Relaxed surfaces of SnRhF7 (Imma)

Miller indices refer to the conventional cell with roughly a = 7.5 Å, b = 11.2 Å, c = 6.9 Å. A slab's termination, or an adsorbate's site, needn't be the most stable one. Unless it was free, the lattice is the bulk crystal's, which may come from another functional.

A (121) slab (84 F, 12 Rh and 12 Sn atoms), relaxed in r2SCAN:
108
Lattice="9.8308 0 0 -0.9789 14.8986 0 0 0 25.4738" pbc="T T F"
F -0.405 7.528 6.914
F 8.832 3.65 7.148
F 0.791 0.533 7.387
F 5.75 0.496 7.452
F 3.921 6.613 7.827
F 7.21 13.939 7.828
F 0.623 10.615 7.983
F 6.971 7.142 8.13
F 4.712 9.272 8.24
Rh 2.334 1.382 8.318
F 1.418 3.124 8.254
F 2.393 14.567 8.397
Sn 8.91 7.385 8.718
F 0.003 5.515 8.771
F 8.182 9.328 8.787
Rh 9.423 3.594 8.912
Rh 8.944 11.118 8.935
Sn 8.518 14.725 8.925
F 8.808 1.674 9.019
Sn 5.032 7.569 9.018
F -0.218 13.044 8.997
F 4.011 2.017 9.119
Sn 5.156 0.267 9.23
F 7.616 4.028 9.498
F 5.029 13.351 9.55
F 5.522 5.623 9.592
F 7.11 11.666 9.589
F 0.485 8.061 9.795
F 1.309 0.652 9.858
F 6.513 1.102 10.236
F 6.115 8.297 10.404
F 8.147 6.65 10.472
F 3.735 7.262 10.688
F 7.681 14.255 10.667
F -0.327 10.929 10.78
F 0.258 3.474 10.859
Rh 6.876 5.198 10.915
F 3.192 14.706 10.944
Rh 6.319 12.783 10.983
F 5.691 3.633 11.237
F 5.112 11.254 11.193
F 2.632 10.03 11.528
F 3.153 2.45 11.555
F 8.019 2.056 12.045
F 7.534 9.443 12.206
F 6.064 6.368 12.278
F 8.162 4.811 12.388
F 3.594 5.044 12.393
F 7.578 12.207 12.398
F 5.541 13.898 12.434
Rh 4.194 6.929 12.589
F 3.091 12.514 12.625
Sn 4.426 3.211 12.737
Sn 9.341 3.211 12.737
Sn 3.937 10.661 12.737
Sn 8.852 10.661 12.737
F 4.783 8.808 12.849
Rh 3.679 14.393 12.885
F 2.332 7.423 13.04
F 5.258 1.378 13.081
F 0.69 1.612 13.085
F 0.295 9.114 13.075
F 2.788 0.054 13.196
F 0.339 11.878 13.268
F 0.833 4.366 13.428
F 5.699 3.973 13.919
F 5.241 11.292 13.946
F 3.161 2.79 14.237
F 2.761 10.067 14.281
F 4.681 6.615 14.53
Rh 1.554 8.538 14.49
Rh 1.976 1.224 14.559
F 8.594 2.949 14.614
F 8.2 10.392 14.694
F 0.192 7.066 14.807
F 4.139 14.06 14.786
F -0.274 14.671 15.002
F 1.758 13.024 15.07
F 2.339 5.32 15.238
F 7.543 5.77 15.616
F 7.388 13.261 15.679
F 3.33 0.799 15.882
F 2.844 7.97 15.924
F 0.763 9.655 15.885
F 1.236 2.395 15.975
Sn 3.696 6.156 16.243
F 4.84 4.405 16.355
F 0.044 4.748 16.455
Sn 9.186 6.596 16.549
F 8.091 8.277 16.477
Rh 8.76 10.203 16.539
Sn 2.841 13.752 16.455
Rh 9.26 2.829 16.562
F 8.849 0.908 16.702
F -0.309 11.993 16.687
Sn 8.794 13.936 16.756
F 5.48 6.754 17.076
F 7.434 3.299 17.219
Rh 6.518 5.041 17.156
F 3.161 12.049 17.234
F 0.902 14.179 17.344
F 7.25 10.706 17.491
F 0.663 7.382 17.646
F 3.952 14.709 17.647
F 3.102 5.927 18.022
F 8.061 5.889 18.086
F 0.02 2.772 18.326
F 8.278 13.793 18.56

A (121) slab with CO added as an adsorbate (1 C, 84 F, 1 O, 12 Rh and 12 Sn atoms), relaxed in r2SCAN with the first 57 atoms held:
110
Lattice="9.8308 0 0 -0.9789 14.8986 0 0 0 25.4738" pbc="T T F"
F -0.405 7.528 5.664
F 8.832 3.65 5.898
F 0.791 0.533 6.137
F 5.75 0.496 6.202
F 3.921 6.613 6.577
F 7.21 13.939 6.578
F 0.623 10.615 6.733
F 6.971 7.142 6.88
F 1.418 3.124 7.004
F 4.712 9.272 6.99
Rh 2.334 1.382 7.068
F 2.393 14.567 7.147
F 0.003 5.515 7.521
Sn 8.91 7.385 7.468
F 8.182 9.328 7.537
Rh 9.423 3.594 7.662
Rh 8.944 11.118 7.685
F -0.218 13.044 7.747
Sn 8.518 14.725 7.675
F 8.808 1.674 7.769
Sn 5.032 7.569 7.768
F 4.011 2.017 7.869
Sn 5.156 0.267 7.98
F 7.616 4.028 8.248
F 5.522 5.623 8.342
F 7.11 11.666 8.339
F 5.029 13.351 8.3
F 0.485 8.061 8.545
F 1.309 0.652 8.608
F 6.513 1.102 8.986
F 8.147 6.65 9.222
F 6.115 8.297 9.154
F 3.735 7.262 9.438
F 7.681 14.255 9.417
F -0.327 10.929 9.53
F 0.258 3.474 9.609
Rh 6.876 5.198 9.665
Rh 6.319 12.783 9.733
F 3.192 14.706 9.694
F 5.112 11.254 9.943
F 5.691 3.633 9.987
F 3.153 2.45 10.305
F 2.632 10.03 10.278
F 8.019 2.056 10.795
F 6.064 6.368 11.028
F 7.534 9.443 10.956
F 8.162 4.811 11.138
F 3.594 5.044 11.143
F 7.578 12.207 11.148
F 5.541 13.898 11.184
Rh 4.194 6.929 11.339
F 3.091 12.514 11.375
Sn 4.426 3.211 11.487
Sn 9.341 3.211 11.487
Sn 3.937 10.661 11.487
Sn 8.852 10.661 11.487
Rh 3.679 14.393 11.635
F 4.783 8.807 11.598
F 5.258 1.378 11.835
F 0.702 1.617 11.837
F 2.33 7.418 11.795
F 0.302 9.114 11.814
F 2.788 0.055 11.948
F 0.339 11.872 12.032
F 0.827 4.373 12.184
F 5.69 3.981 12.671
F 5.238 11.287 12.702
F 3.163 2.791 12.992
F 2.764 10.06 13.034
Rh 1.546 8.54 13.235
Rh 1.978 1.225 13.318
F 4.689 6.64 13.29
F 8.608 2.907 13.358
F 8.188 10.387 13.441
F 0.17 7.074 13.522
F 4.142 14.058 13.539
F 1.761 13.016 13.827
F -0.276 14.673 13.767
F 2.348 5.316 13.998
F 7.508 5.715 14.399
F 7.373 13.278 14.465
F 3.335 0.794 14.639
F 0.749 9.662 14.622
F 2.83 7.975 14.69
F 1.254 2.367 14.768
Sn 3.698 6.178 14.984
F 4.857 4.433 15.091
F 0.05 4.752 15.148
Sn 9.135 6.57 15.239
F 8.065 8.268 15.214
Sn 2.85 13.75 15.204
Rh 9.274 2.841 15.316
Rh 8.746 10.197 15.284
F -0.321 11.985 15.431
F 8.88 0.913 15.529
Sn 8.8 13.941 15.523
F 7.399 3.293 15.94
F 5.492 6.769 15.86
Rh 6.47 5.031 16.045
F 3.197 12.049 15.977
F 0.913 14.163 16.104
F 0.628 7.33 16.343
F 7.24 10.685 16.251
F 3.937 14.711 16.42
F 3.181 5.901 16.789
F 8.069 5.881 16.865
F 0.002 2.871 17.103
F 8.307 13.759 17.333
C 5.686 4.531 17.647
O 5.248 4.225 18.636
